Relaxed structures from a DFT study of these cases:
- a 2-atom Rh cluster on α-cristobalite SiO2(101) with 4.9 F per nm²
- a single Rh adatom on α-cristobalite SiO2(101) with 4.9 F per nm²
- a 3-atom Rh cluster on α-cristobalite SiO2(101) with 4.9 F per nm²
- a 4-atom Rh cluster on α-cristobalite SiO2(101) with 4.9 F per nm²
- a 5-atom Rh cluster on α-cristobalite SiO2(101) with 4.9 F per nm²
- a 6-atom Rh cluster on α-cristobalite SiO2(101) with 4.9 F per nm²

They can include metastable forms and reference structures, such as a clean host or a free molecule. Learned potentials proposed many of the starting structures, and made any amorphous part.

A slab (F8H8O56Rh2Si32, net moment 4 μB), relaxed in r2SCAN+rVV10 with the first 40 atoms held:
106
Lattice="12.8567 0 0 -2.0524 12.6918 0 0 0 26.7" pbc="T T F"
H 7.08 2.814 2
H 3.353 5.987 2
H -0.375 9.16 2
H 8.755 12.333 2
H 1.73 0.184 2.474
H 10.859 3.357 2.474
H 7.132 6.53 2.474
H 3.405 9.703 2.474
O 5.86 1.102 3.332
O 2.133 4.275 3.332
O 11.262 7.448 3.332
O 7.535 10.621 3.332
Si 6.589 2.542 3.355
Si 2.862 5.715 3.355
Si -0.866 8.888 3.355
Si 8.264 12.061 3.355
Si 2.254 0.294 3.843
O 9.267 0.518 3.774
Si 11.383 3.467 3.843
O 5.539 3.691 3.774
Si 7.656 6.64 3.843
O 1.812 6.864 3.774
Si 3.929 9.813 3.843
O 10.941 10.037 3.774
O 0 2.816 3.898
O 9.129 5.989 3.898
O 5.402 9.162 3.898
O 1.675 12.335 3.898
Si 5.232 0.017 4.345
O 2.383 1.84 4.29
Si 1.505 3.19 4.345
O 11.512 5.013 4.29
Si 10.634 6.363 4.345
O 7.785 8.186 4.29
Si 6.907 9.536 4.345
O 4.058 11.359 4.29
O 7.806 2.578 4.414
O 4.078 5.75 4.414
O 0.351 8.923 4.414
O 9.48 12.096 4.414
Si 9.104 1.719 4.847
Si 5.375 4.892 4.847
Si 1.649 8.065 4.846
Si 10.778 11.238 4.845
O 10.41 2.671 4.865
O 6.681 5.844 4.867
O 2.953 9.019 4.866
O -0.775 12.193 4.866
O 5.265 0.646 5.832
O 1.535 3.824 5.831
O 10.678 7.006 5.826
O 6.932 10.163 5.835
O 8.9 1.133 6.333
O 5.17 4.306 6.342
O 1.445 7.469 6.331
O 10.576 10.642 6.329
Si 4.729 0.339 7.321
O 0.3 2.08 7.333
Si 1 3.534 7.323
O 9.43 5.229 7.252
Si 10.124 6.686 7.308
O 5.651 8.425 7.302
Si 6.382 9.868 7.324
O 1.931 11.599 7.305
O 3.669 1.488 7.741
O 9.057 7.816 7.741
Si 9.524 1.259 7.821
O 7.296 3.819 7.84
Si 5.822 4.454 7.815
O -0.056 4.667 7.759
Si 2.056 7.61 7.822
Si -1.669 10.771 7.821
O 5.327 11.005 7.759
O 11.007 0.621 7.853
O 3.527 6.95 7.883
O -0.194 10.119 7.875
Si 12.507 0.974 8.309
O 9.664 2.806 8.266
Si 8.805 4.164 8.298
O 5.917 5.993 8.275
Si 5.03 7.334 8.31
O 2.202 9.159 8.252
Si 1.311 10.495 8.303
O -1.527 12.319 8.261
O 5.944 0.384 8.375
O 2.244 3.595 8.358
O 11.334 6.733 8.376
O 7.604 9.889 8.377
O 8.578 0.425 8.814
Si 3.514 2.709 8.772
O 4.86 3.617 8.837
Si -0.224 5.888 8.806
O 1.08 6.828 8.834
Si 8.904 9.034 8.793
O 10.21 9.974 8.818
Si 5.19 12.226 8.817
F 8.896 4.848 9.709
F 12.523 1.546 9.774
F 5.057 7.927 9.764
F 1.34 11.084 9.76
F 3.317 2.175 10.237
F -0.434 5.313 10.247
F 8.7 8.462 10.235
F 4.979 11.638 10.251
Rh 6.127 2.875 10.842
Rh 8.055 2.275 11.736

A slab (F8H8O56Rh2Si32, net moment 4 μB), relaxed in r2SCAN+rVV10 with the first 40 atoms held:
106
Lattice="12.8567 0 0 -2.0524 12.6918 0 0 0 26.7" pbc="T T F"
H 7.08 2.814 2
H 3.353 5.987 2
H -0.375 9.16 2
H 8.755 12.333 2
H 1.73 0.184 2.474
H 10.859 3.357 2.474
H 7.132 6.53 2.474
H 3.405 9.703 2.474
O 5.86 1.102 3.332
O 2.133 4.275 3.332
O 11.262 7.448 3.332
O 7.535 10.621 3.332
Si 6.589 2.542 3.355
Si 2.862 5.715 3.355
Si -0.866 8.888 3.355
Si 8.264 12.061 3.355
Si 2.254 0.294 3.843
O 9.267 0.518 3.774
Si 11.383 3.467 3.843
O 5.539 3.691 3.774
Si 7.656 6.64 3.843
O 1.812 6.864 3.774
Si 3.929 9.813 3.843
O 10.941 10.037 3.774
O 0 2.816 3.898
O 9.129 5.989 3.898
O 5.402 9.162 3.898
O 1.675 12.335 3.898
Si 5.232 0.017 4.345
O 2.383 1.84 4.29
Si 1.505 3.19 4.345
O 11.512 5.013 4.29
Si 10.634 6.363 4.345
O 7.785 8.186 4.29
Si 6.907 9.536 4.345
O 4.058 11.359 4.29
O 7.806 2.578 4.414
O 4.078 5.75 4.414
O 0.351 8.923 4.414
O 9.48 12.096 4.414
Si 9.105 1.72 4.845
Si 5.376 4.892 4.845
Si 1.648 8.064 4.845
Si 10.778 11.238 4.848
O 10.407 2.675 4.865
O 6.679 5.846 4.866
O 2.952 9.02 4.866
O -0.773 12.19 4.865
O 5.264 0.639 5.838
O 1.539 3.826 5.83
O 10.664 6.992 5.833
O 6.939 10.164 5.833
O 8.91 1.132 6.335
O 5.17 4.298 6.331
O 1.444 7.47 6.329
O 10.569 10.654 6.336
Si 4.691 0.361 7.32
O 0.249 2.088 7.279
Si 0.973 3.532 7.312
O 9.341 5.292 7.308
Si 10.097 6.722 7.319
O 5.615 8.45 7.298
Si 6.378 9.874 7.316
O 1.899 11.618 7.31
O 3.655 1.524 7.73
O -0.078 4.683 7.727
O 9.061 7.887 7.722
O 5.335 11.041 7.722
Si 9.52 1.299 7.825
Si 5.773 4.451 7.824
Si 2.043 7.616 7.824
Si -1.683 10.794 7.83
O 10.989 0.647 7.907
O 7.242 3.788 7.899
O 3.514 6.955 7.902
O -0.212 10.13 7.891
O 9.649 2.851 8.242
O 5.917 6.005 8.241
O 2.189 9.17 8.243
Si 12.504 1.002 8.313
Si 8.748 4.181 8.31
Si 5.023 7.339 8.303
Si 1.294 10.504 8.305
O -1.53 12.346 8.257
O 5.896 0.385 8.399
O 2.181 3.575 8.383
O 11.309 6.74 8.384
O 7.574 9.901 8.393
O 8.511 0.524 8.82
Si 3.487 2.73 8.793
O 4.786 3.676 8.832
Si -0.243 5.889 8.79
O 1.056 6.838 8.827
Si 8.892 9.072 8.815
O 10.204 10.002 8.837
Si 5.173 12.256 8.763
F -0.233 1.651 9.744
F 8.785 4.755 9.772
F 5.071 7.924 9.762
F 1.34 11.08 9.769
F 3.284 2.135 10.228
F -0.444 5.298 10.226
F 8.691 8.421 10.224
F 5.022 11.663 10.226
Rh 7.464 11.651 11.242
Rh 9.605 12.042 11.566

A slab (F8H8O56Rh2Si32, net moment 4 μB), relaxed in r2SCAN+rVV10 with the first 40 atoms held:
106
Lattice="12.8567 0 0 -2.0524 12.6918 0 0 0 26.7" pbc="T T F"
H 7.08 2.814 2
H 3.353 5.987 2
H -0.375 9.16 2
H 8.755 12.333 2
H 1.73 0.184 2.474
H 10.859 3.357 2.474
H 7.132 6.53 2.474
H 3.405 9.703 2.474
O 5.86 1.102 3.332
O 2.133 4.275 3.332
O 11.262 7.448 3.332
O 7.535 10.621 3.332
Si 6.589 2.542 3.355
Si 2.862 5.715 3.355
Si -0.866 8.888 3.355
Si 8.264 12.061 3.355
Si 2.254 0.294 3.843
O 9.267 0.518 3.774
Si 11.383 3.467 3.843
O 5.539 3.691 3.774
Si 7.656 6.64 3.843
O 1.812 6.864 3.774
Si 3.929 9.813 3.843
O 10.941 10.037 3.774
O 0 2.816 3.898
O 9.129 5.989 3.898
O 5.402 9.162 3.898
O 1.675 12.335 3.898
Si 5.232 0.017 4.345
O 2.383 1.84 4.29
Si 1.505 3.19 4.345
O 11.512 5.013 4.29
Si 10.634 6.363 4.345
O 7.785 8.186 4.29
Si 6.907 9.536 4.345
O 4.058 11.359 4.29
O 7.806 2.578 4.414
O 4.078 5.75 4.414
O 0.351 8.923 4.414
O 9.48 12.096 4.414
Si 9.103 1.719 4.846
Si 5.376 4.892 4.846
Si 1.649 8.065 4.845
Si 10.779 11.238 4.847
O 10.408 2.671 4.868
O 6.68 5.846 4.866
O 2.952 9.021 4.866
O -0.772 12.191 4.864
O 5.26 0.65 5.832
O 1.547 3.833 5.827
O 10.661 6.992 5.833
O 6.94 10.165 5.833
O 8.897 1.131 6.341
O 5.174 4.295 6.331
O 1.447 7.469 6.329
O 10.576 10.653 6.334
Si 4.736 0.359 7.327
O 0.311 2.051 7.26
Si 1.001 3.51 7.311
O 9.387 5.249 7.298
Si 10.116 6.694 7.323
O 5.661 8.428 7.31
Si 6.41 9.858 7.323
O 1.99 11.595 7.343
O -0.07 4.635 7.748
O 5.354 11.01 7.746
O 11.027 0.644 7.837
Si 9.553 1.28 7.811
O 3.678 1.489 7.767
Si 5.79 4.436 7.82
Si 2.063 7.593 7.819
O 9.059 7.828 7.76
O -0.167 10.141 7.844
Si -1.652 10.775 7.821
O 7.262 3.775 7.876
O 3.539 6.943 7.868
O 5.935 5.985 8.249
Si 12.535 0.986 8.299
O 9.65 2.818 8.272
Si 8.764 4.16 8.306
Si 5.042 7.32 8.303
O 2.205 9.14 8.265
Si 1.331 10.487 8.311
O -1.518 12.319 8.273
O 5.985 0.43 8.354
O 2.216 3.564 8.373
O 11.34 6.717 8.373
O 7.629 9.902 8.374
O 8.599 0.446 8.841
Si 3.511 2.716 8.807
O 4.818 3.651 8.833
Si -0.221 5.858 8.794
O 1.09 6.791 8.818
Si 8.925 9.049 8.818
O 10.263 9.936 8.813
Si 5.198 12.233 8.774
F -0.246 1.664 9.713
F 8.787 4.75 9.761
F 5.061 7.901 9.762
F 1.339 11.054 9.778
F -0.43 5.292 10.238
F 8.711 8.456 10.25
F 4.996 11.7 10.239
F 3.298 2.147 10.251
Rh 7.828 12.364 10.84
Rh 9.688 11.734 11.838

A slab (F8H8O56Rh2Si32, net moment 4 μB), relaxed in r2SCAN+rVV10 with the first 40 atoms held:
106
Lattice="12.8567 0 0 -2.0524 12.6918 0 0 0 26.7" pbc="T T F"
H 7.08 2.814 2
H 3.353 5.987 2
H -0.375 9.16 2
H 8.755 12.333 2
H 1.73 0.184 2.474
H 10.859 3.357 2.474
H 7.132 6.53 2.474
H 3.405 9.703 2.474
O 5.86 1.102 3.332
O 2.133 4.275 3.332
O 11.262 7.448 3.332
O 7.535 10.621 3.332
Si 6.589 2.542 3.355
Si 2.862 5.715 3.355
Si -0.866 8.888 3.355
Si 8.264 12.061 3.355
Si 2.254 0.294 3.843
O 9.267 0.518 3.774
Si 11.383 3.467 3.843
O 5.539 3.691 3.774
Si 7.656 6.64 3.843
O 1.812 6.864 3.774
Si 3.929 9.813 3.843
O 10.941 10.037 3.774
O 0 2.816 3.898
O 9.129 5.989 3.898
O 5.402 9.162 3.898
O 1.675 12.335 3.898
Si 5.232 0.017 4.345
O 2.383 1.84 4.29
Si 1.505 3.19 4.345
O 11.512 5.013 4.29
Si 10.634 6.363 4.345
O 7.785 8.186 4.29
Si 6.907 9.536 4.345
O 4.058 11.359 4.29
O 7.806 2.578 4.414
O 4.078 5.75 4.414
O 0.351 8.923 4.414
O 9.48 12.096 4.414
Si 9.103 1.719 4.845
Si 5.376 4.891 4.846
Si 1.65 8.063 4.849
Si 10.778 11.238 4.847
O 10.408 2.674 4.867
O 6.681 5.845 4.866
O 2.952 9.02 4.865
O -0.775 12.193 4.866
O 5.262 0.652 5.832
O 1.534 3.816 5.835
O 10.655 6.992 5.835
O 6.946 10.184 5.825
O 8.896 1.126 6.329
O 5.17 4.298 6.331
O 1.466 7.457 6.335
O 10.574 10.646 6.333
O 5.626 8.457 7.25
Si 4.681 0.39 7.314
O 0.215 2.108 7.31
Si 0.966 3.538 7.317
O 9.336 5.278 7.303
Si 10.073 6.715 7.313
Si 6.364 9.895 7.302
O 1.843 11.671 7.292
O 3.662 1.574 7.716
O -0.088 4.702 7.708
O 9.035 7.876 7.724
O 5.313 11.048 7.711
Si 9.489 1.277 7.826
Si 5.769 4.464 7.824
Si 2.079 7.657 7.824
Si -1.693 10.8 7.832
O 10.96 0.619 7.907
O 7.231 3.783 7.909
O 3.541 6.989 7.921
O -0.226 10.137 7.924
O 9.635 2.832 8.242
O 5.94 6.02 8.216
O 2.197 9.225 8.165
O -1.549 12.354 8.247
Si 12.47 0.998 8.313
Si 8.741 4.166 8.309
Si 5.063 7.364 8.295
Si 1.286 10.542 8.3
O 5.884 0.392 8.391
O 2.16 3.591 8.399
O 11.284 6.745 8.384
O 7.559 9.922 8.385
O 8.493 0.503 8.826
Si 3.482 2.758 8.8
O 4.769 3.721 8.841
Si -0.262 5.903 8.761
O 1.043 6.868 8.809
Si 8.868 9.078 8.793
O 10.165 10.027 8.829
Si 5.145 12.241 8.787
F 5.235 7.984 9.731
F 12.516 1.584 9.771
F 8.799 4.75 9.767
F 1.363 11.116 9.759
F 3.284 2.148 10.227
F -0.4 5.344 10.221
F 8.668 8.481 10.227
F 4.953 11.639 10.221
Rh 1.911 7.337 10.988
Rh 3.384 8.562 12.089

A slab (F8H8O56Rh2Si32), relaxed in r2SCAN+rVV10 with the first 40 atoms held:
106
Lattice="12.8567 0 0 -2.0524 12.6918 0 0 0 26.7" pbc="T T F"
H 7.08 2.814 2
H 3.353 5.987 2
H -0.375 9.16 2
H 8.755 12.333 2
H 1.73 0.184 2.474
H 10.859 3.357 2.474
H 7.132 6.53 2.474
H 3.405 9.703 2.474
O 5.86 1.102 3.332
O 2.133 4.275 3.332
O 11.262 7.448 3.332
O 7.535 10.621 3.332
Si 6.589 2.542 3.355
Si 2.862 5.715 3.355
Si -0.866 8.888 3.355
Si 8.264 12.061 3.355
Si 2.254 0.294 3.843
O 9.267 0.518 3.774
Si 11.383 3.467 3.843
O 5.539 3.691 3.774
Si 7.656 6.64 3.843
O 1.812 6.864 3.774
Si 3.929 9.813 3.843
O 10.941 10.037 3.774
O 0 2.816 3.898
O 9.129 5.989 3.898
O 5.402 9.162 3.898
O 1.675 12.335 3.898
Si 5.232 0.017 4.345
O 2.383 1.84 4.29
Si 1.505 3.19 4.345
O 11.512 5.013 4.29
Si 10.634 6.363 4.345
O 7.785 8.186 4.29
Si 6.907 9.536 4.345
O 4.058 11.359 4.29
O 7.806 2.578 4.414
O 4.078 5.75 4.414
O 0.351 8.923 4.414
O 9.48 12.096 4.414
Si 9.107 1.718 4.847
Si 5.372 4.895 4.844
O 2.947 9.008 4.838
Si 10.778 11.24 4.839
O 10.409 2.675 4.867
O 6.682 5.842 4.865
Si 1.643 8.051 4.861
O -0.773 12.195 4.868
O 1.525 3.844 5.83
O 10.669 6.989 5.836
O 6.974 10.222 5.807
O 5.239 0.591 5.855
O 8.94 1.126 6.341
O 5.154 4.319 6.339
O 1.449 7.412 6.324
O 10.577 10.662 6.332
Si 1.054 3.568 7.34
O 9.328 5.277 7.28
Si 10.1 6.694 7.314
Si 6.519 9.975 7.331
Si 4.831 0.504 7.407
O 0.561 2.034 7.417
O 5.831 8.524 7.373
O 2.534 9.34 7.62
O 3.849 1.74 7.737
O 9.077 7.869 7.731
O -0.049 10.195 7.663
O 11.133 0.726 7.779
Si 9.629 1.31 7.796
O 7.27 3.717 7.769
O -0.123 4.547 7.817
Si 5.863 4.502 7.781
O 3.712 6.996 7.753
Si 2.128 7.715 7.794
Si -1.555 10.762 7.772
O 5.457 11.104 7.781
O 1.953 11.87 7.774
O 6.123 6.049 8.149
O 9.698 2.862 8.22
Si 1.469 10.403 8.156
O 6.151 0.595 8.328
Si 12.625 0.971 8.328
Si 8.742 4.148 8.266
Si 5.195 7.363 8.275
O 7.801 10.065 8.318
O -1.468 12.282 8.303
O 2.331 3.777 8.354
O 11.286 6.644 8.408
Si 3.622 2.899 8.817
Si 9.017 9.103 8.766
O 10.424 9.89 8.807
Si 5.32 12.344 8.802
O 8.739 0.496 8.865
O 4.897 3.862 8.913
Si -0.653 5.476 9.045
Rh 2.273 5.957 9.143
F 8.615 4.722 9.723
F 12.579 1.517 9.802
F 5.182 7.845 9.773
Rh 0.999 7.997 9.814
F 1.441 10.224 9.769
F 11.285 4.534 9.914
O 0.474 6.064 10.049
F 3.323 2.3 10.233
F 8.742 8.572 10.216
F 5.008 11.806 10.241

A slab (F8H8O56Rh2Si32, net moment 4 μB), relaxed in r2SCAN+rVV10 with the first 40 atoms held:
106
Lattice="12.8567 0 0 -2.0524 12.6918 0 0 0 26.7" pbc="T T F"
H 7.08 2.814 2
H 3.353 5.987 2
H -0.375 9.16 2
H 8.755 12.333 2
H 1.73 0.184 2.474
H 10.859 3.357 2.474
H 7.132 6.53 2.474
H 3.405 9.703 2.474
O 5.86 1.102 3.332
O 2.133 4.275 3.332
O 11.262 7.448 3.332
O 7.535 10.621 3.332
Si 6.589 2.542 3.355
Si 2.862 5.715 3.355
Si -0.866 8.888 3.355
Si 8.264 12.061 3.355
Si 2.254 0.294 3.843
O 9.267 0.518 3.774
Si 11.383 3.467 3.843
O 5.539 3.691 3.774
Si 7.656 6.64 3.843
O 1.812 6.864 3.774
Si 3.929 9.813 3.843
O 10.941 10.037 3.774
O 0 2.816 3.898
O 9.129 5.989 3.898
O 5.402 9.162 3.898
O 1.675 12.335 3.898
Si 5.232 0.017 4.345
O 2.383 1.84 4.29
Si 1.505 3.19 4.345
O 11.512 5.013 4.29
Si 10.634 6.363 4.345
O 7.785 8.186 4.29
Si 6.907 9.536 4.345
O 4.058 11.359 4.29
O 7.806 2.578 4.414
O 4.078 5.75 4.414
O 0.351 8.923 4.414
O 9.48 12.096 4.414
Si 9.103 1.718 4.845
Si 5.376 4.892 4.845
Si 1.651 8.066 4.846
Si 10.778 11.237 4.847
O 10.407 2.673 4.866
O 6.68 5.847 4.866
O 2.954 9.021 4.864
O -0.775 12.192 4.865
O 5.261 0.647 5.834
O 1.522 3.819 5.835
O 10.659 6.987 5.836
O 6.942 10.166 5.833
O 8.896 1.122 6.329
O 5.172 4.301 6.332
O 1.463 7.472 6.329
O 10.577 10.644 6.333
Si 4.686 0.367 7.316
O 0.221 2.086 7.293
Si 0.953 3.528 7.317
O 9.318 5.279 7.292
Si 10.08 6.706 7.315
O 5.629 8.456 7.302
Si 6.375 9.892 7.316
O 1.884 11.628 7.293
O 3.651 1.534 7.722
O -0.113 4.664 7.737
O 9.042 7.873 7.718
O 5.327 11.049 7.717
Si 9.493 1.277 7.824
Si 5.764 4.447 7.828
Si 2.044 7.627 7.833
Si -1.682 10.793 7.83
O 10.96 0.613 7.907
O 7.229 3.777 7.916
O 3.52 6.971 7.916
O -0.213 10.134 7.914
O 9.639 2.833 8.232
O 5.923 6.005 8.242
O 2.196 9.188 8.223
Si 12.474 0.99 8.307
Si 8.742 4.165 8.304
Si 5.034 7.338 8.292
Si 1.298 10.521 8.311
O -1.547 12.345 8.252
O 5.892 0.392 8.389
O 2.159 3.566 8.388
O 11.275 6.719 8.396
O 7.574 9.921 8.393
O 8.499 0.509 8.831
Si 3.473 2.73 8.795
O 4.764 3.69 8.832
Si -0.262 5.883 8.787
O 1.034 6.823 8.783
Si 8.884 9.07 8.791
O 10.182 10.016 8.831
Si 5.154 12.246 8.788
F 12.521 1.583 9.761
F 8.803 4.747 9.763
F 5.128 7.939 9.763
F 1.37 11.129 9.756
F 3.277 2.131 10.227
F -0.443 5.319 10.24
F 8.679 8.47 10.223
F 4.958 11.63 10.217
Rh 3.119 8.346 11.288
Rh 1.082 7.902 12.012

A slab (F8H8O56Rh2Si32, net moment 4 μB), relaxed in PBEsol with the first 40 atoms held:
106
Lattice="12.8567 0 0 -2.0524 12.6918 0 0 0 26.7" pbc="T T F"
H 7.08 2.814 2
H 3.353 5.987 2
H -0.375 9.16 2
H 8.755 12.333 2
H 1.73 0.184 2.474
H 10.859 3.357 2.474
H 7.132 6.53 2.474
H 3.405 9.703 2.474
O 5.86 1.102 3.332
O 2.133 4.275 3.332
O 11.262 7.448 3.332
O 7.535 10.621 3.332
Si 6.589 2.542 3.355
Si 2.862 5.715 3.355
Si -0.866 8.888 3.355
Si 8.264 12.061 3.355
Si 2.254 0.294 3.843
O 9.267 0.518 3.774
Si 11.383 3.467 3.843
O 5.539 3.691 3.774
Si 7.656 6.64 3.843
O 1.812 6.864 3.774
Si 3.929 9.813 3.843
O 10.941 10.037 3.774
O 0 2.816 3.898
O 9.129 5.989 3.898
O 5.402 9.162 3.898
O 1.675 12.335 3.898
Si 5.232 0.017 4.345
O 2.383 1.84 4.29
Si 1.505 3.19 4.345
O 11.512 5.013 4.29
Si 10.634 6.363 4.345
O 7.785 8.186 4.29
Si 6.907 9.536 4.345
O 4.058 11.359 4.29
O 7.806 2.578 4.414
O 4.078 5.75 4.414
O 0.351 8.923 4.414
O 9.48 12.096 4.414
Si 9.107 1.718 4.859
O 10.416 2.674 4.881
Si 5.378 4.89 4.862
O 6.686 5.847 4.884
Si 1.651 8.064 4.858
O 2.959 9.021 4.882
Si 10.781 11.237 4.858
O -0.769 12.195 4.882
O 5.264 0.64 5.845
O 1.534 3.819 5.843
O 10.675 7.001 5.838
O 6.932 10.158 5.846
O 8.903 1.139 6.357
O 5.173 4.31 6.368
O 1.448 7.474 6.354
O 10.578 10.647 6.353
Si 4.738 0.351 7.348
Si 1.008 3.544 7.349
O 9.426 5.236 7.302
Si 10.129 6.695 7.335
Si 6.391 9.881 7.349
O 0.305 2.088 7.385
O 5.652 8.436 7.352
O 1.931 11.611 7.358
O 3.677 1.51 7.763
O -0.052 4.687 7.777
O 9.059 7.835 7.762
Si -1.66 10.779 7.85
O 5.334 11.029 7.774
O 11.016 0.614 7.883
Si 9.534 1.271 7.851
O 7.298 3.806 7.885
Si 5.826 4.462 7.85
O 3.534 6.941 7.914
Si 2.065 7.62 7.851
O -0.186 10.109 7.906
O 9.687 2.817 8.31
O 5.938 6.003 8.318
O 2.227 9.17 8.293
O -1.501 12.327 8.303
O 5.957 0.417 8.408
Si 12.512 0.977 8.363
O 2.256 3.629 8.385
Si 8.806 4.169 8.357
O 11.345 6.764 8.405
Si 5.033 7.341 8.364
O 7.617 9.921 8.407
Si 1.315 10.5 8.358
Si 3.517 2.723 8.813
Si -0.218 5.902 8.839
Si 8.911 9.048 8.827
O 8.59 0.448 8.867
O 4.865 3.64 8.897
O 1.092 6.843 8.881
O 10.224 9.988 8.868
Si 5.199 12.241 8.851
F 12.516 1.53 9.842
F 8.89 4.845 9.781
F 5.046 7.914 9.835
F 1.328 11.065 9.832
F 3.287 2.18 10.279
F -0.435 5.324 10.287
F 8.695 8.475 10.277
F 4.975 11.637 10.286
Rh 6.128 2.936 10.909
Rh 7.983 2.288 11.877

A slab (F8H8O56Rh2Si32, net moment 4 μB), relaxed in rev-vdW-DF2 with the first 40 atoms held:
106
Lattice="12.8567 0 0 -2.0524 12.6918 0 0 0 26.7" pbc="T T F"
H 7.08 2.814 2
H 3.353 5.987 2
H -0.375 9.16 2
H 8.755 12.333 2
H 1.73 0.184 2.474
H 10.859 3.357 2.474
H 7.132 6.53 2.474
H 3.405 9.703 2.474
O 5.86 1.102 3.332
O 2.133 4.275 3.332
O 11.262 7.448 3.332
O 7.535 10.621 3.332
Si 6.589 2.542 3.355
Si 2.862 5.715 3.355
Si -0.866 8.888 3.355
Si 8.264 12.061 3.355
Si 2.254 0.294 3.843
O 9.267 0.518 3.774
Si 11.383 3.467 3.843
O 5.539 3.691 3.774
Si 7.656 6.64 3.843
O 1.812 6.864 3.774
Si 3.929 9.813 3.843
O 10.941 10.037 3.774
O 0 2.816 3.898
O 9.129 5.989 3.898
O 5.402 9.162 3.898
O 1.675 12.335 3.898
Si 5.232 0.017 4.345
O 2.383 1.84 4.29
Si 1.505 3.19 4.345
O 11.512 5.013 4.29
Si 10.634 6.363 4.345
O 7.785 8.186 4.29
Si 6.907 9.536 4.345
O 4.058 11.359 4.29
O 7.806 2.578 4.414
O 4.078 5.75 4.414
O 0.351 8.923 4.414
O 9.48 12.096 4.414
Si 9.105 1.715 4.866
O 10.418 2.673 4.892
Si 5.377 4.887 4.867
O 6.687 5.846 4.894
Si 1.65 8.061 4.865
O 2.961 9.02 4.892
Si 10.779 11.233 4.865
O -0.767 12.194 4.892
O 5.267 0.652 5.844
O 1.53 3.831 5.842
O 10.675 7.014 5.837
O 6.935 10.169 5.845
O 8.891 1.121 6.36
O 5.161 4.29 6.368
O 1.437 7.456 6.357
O 10.566 10.63 6.356
Si 4.717 0.356 7.341
Si 0.986 3.544 7.342
O 9.408 5.232 7.27
Si 10.108 6.699 7.326
O 5.642 8.428 7.327
Si 6.374 9.881 7.342
O 1.922 11.602 7.331
O 0.289 2.078 7.356
O 3.646 1.512 7.75
O -0.089 4.679 7.768
O 9.025 7.832 7.751
O 5.307 11.029 7.758
O 11.007 0.584 7.89
Si 9.526 1.252 7.857
O 7.289 3.771 7.893
Si 5.814 4.437 7.854
O 3.532 6.913 7.914
Si 2.06 7.598 7.856
O -0.188 10.085 7.905
Si -1.665 10.759 7.855
O 9.693 2.807 8.299
Si 8.804 4.158 8.332
O 5.949 5.988 8.306
Si 5.037 7.325 8.349
O 2.233 9.156 8.286
Si 1.318 10.489 8.344
O -1.497 12.315 8.298
O 5.927 0.418 8.419
Si 12.511 0.965 8.351
O 2.226 3.63 8.393
O 11.314 6.761 8.414
O 7.591 9.924 8.417
Si 3.493 2.722 8.815
Si -0.245 5.892 8.842
Si 8.886 9.042 8.832
Si 5.172 12.233 8.85
O 8.563 0.446 8.875
O 4.849 3.628 8.903
O 1.075 6.828 8.883
O 10.21 9.973 8.873
F 12.523 1.543 9.828
F 8.881 4.836 9.76
F 5.057 7.916 9.819
F 1.338 11.075 9.816
F 3.261 2.15 10.273
F -0.463 5.301 10.29
F 8.666 8.451 10.279
F 4.947 11.61 10.282
Rh 6.188 2.862 11.083
Rh 8.009 2.193 12.142

A slab (F8H8O56Rh3Si32, net moment 3 μB), relaxed in r2SCAN+rVV10 with the first 40 atoms held:
107
Lattice="12.8567 0 0 -2.0524 12.6918 0 0 0 26.7" pbc="T T F"
H 7.08 2.814 2
H 3.353 5.987 2
H -0.375 9.16 2
H 8.755 12.333 2
H 1.73 0.184 2.474
H 10.859 3.357 2.474
H 7.132 6.53 2.474
H 3.405 9.703 2.474
O 5.86 1.102 3.332
O 2.133 4.275 3.332
O 11.262 7.448 3.332
O 7.535 10.621 3.332
Si 6.589 2.542 3.355
Si 2.862 5.715 3.355
Si -0.866 8.888 3.355
Si 8.264 12.061 3.355
Si 2.254 0.294 3.843
O 9.267 0.518 3.774
Si 11.383 3.467 3.843
O 5.539 3.691 3.774
Si 7.656 6.64 3.843
O 1.812 6.864 3.774
Si 3.929 9.813 3.843
O 10.941 10.037 3.774
O 0 2.816 3.898
O 9.129 5.989 3.898
O 5.402 9.162 3.898
O 1.675 12.335 3.898
Si 5.232 0.017 4.345
O 2.383 1.84 4.29
Si 1.505 3.19 4.345
O 11.512 5.013 4.29
Si 10.634 6.363 4.345
O 7.785 8.186 4.29
Si 6.907 9.536 4.345
O 4.058 11.359 4.29
O 7.806 2.578 4.414
O 4.078 5.75 4.414
O 0.351 8.923 4.414
O 9.48 12.096 4.414
Si 9.105 1.721 4.84
Si 5.376 4.892 4.846
Si 1.649 8.064 4.845
Si 10.778 11.237 4.85
O 10.409 2.674 4.867
O 6.68 5.847 4.866
O 2.953 9.02 4.866
O -0.774 12.192 4.865
O 5.268 0.641 5.838
O 1.531 3.809 5.838
O 10.678 6.995 5.829
O 6.928 10.164 5.837
O 8.894 1.132 6.323
O 5.176 4.297 6.332
O 1.448 7.465 6.329
O 10.575 10.652 6.338
Si 4.699 0.361 7.321
O 0.263 2.087 7.344
Si 0.985 3.533 7.331
O 9.364 5.284 7.294
Si 10.107 6.72 7.312
O 5.62 8.454 7.311
Si 6.389 9.876 7.33
O 1.899 11.621 7.303
O 3.664 1.526 7.731
O -0.066 4.685 7.741
O 9.057 7.871 7.705
Si 9.511 1.298 7.806
Si 5.788 4.45 7.822
Si 2.053 7.616 7.821
Si -1.679 10.775 7.836
O 5.354 11.039 7.767
O 10.979 0.633 7.852
O 7.26 3.791 7.888
O 3.522 6.952 7.899
O -0.2 10.129 7.888
O 9.675 2.848 8.226
O 5.928 6.004 8.238
O 2.203 9.172 8.232
Si 12.48 0.971 8.314
Si 8.768 4.175 8.297
Si 5.031 7.336 8.308
Si 1.306 10.504 8.301
O -1.541 12.329 8.27
O 5.896 0.374 8.404
O 2.205 3.587 8.386
O 11.315 6.743 8.383
O 7.597 9.888 8.391
O 8.493 0.566 8.809
Si 3.506 2.731 8.796
O 4.81 3.67 8.835
Si -0.235 5.898 8.795
O 1.064 6.846 8.831
Si 8.902 9.047 8.813
O 10.224 9.958 8.832
Si 5.184 12.267 8.793
F 12.511 1.592 9.778
F 8.813 4.745 9.761
F 5.071 7.91 9.772
F 1.358 11.075 9.766
F 3.296 2.139 10.231
F -0.44 5.313 10.234
F 8.715 8.35 10.206
F 4.999 11.712 10.267
Rh 10.881 0.28 11.249
Rh 7.144 11.357 11.567
Rh 9.362 10.844 12.076
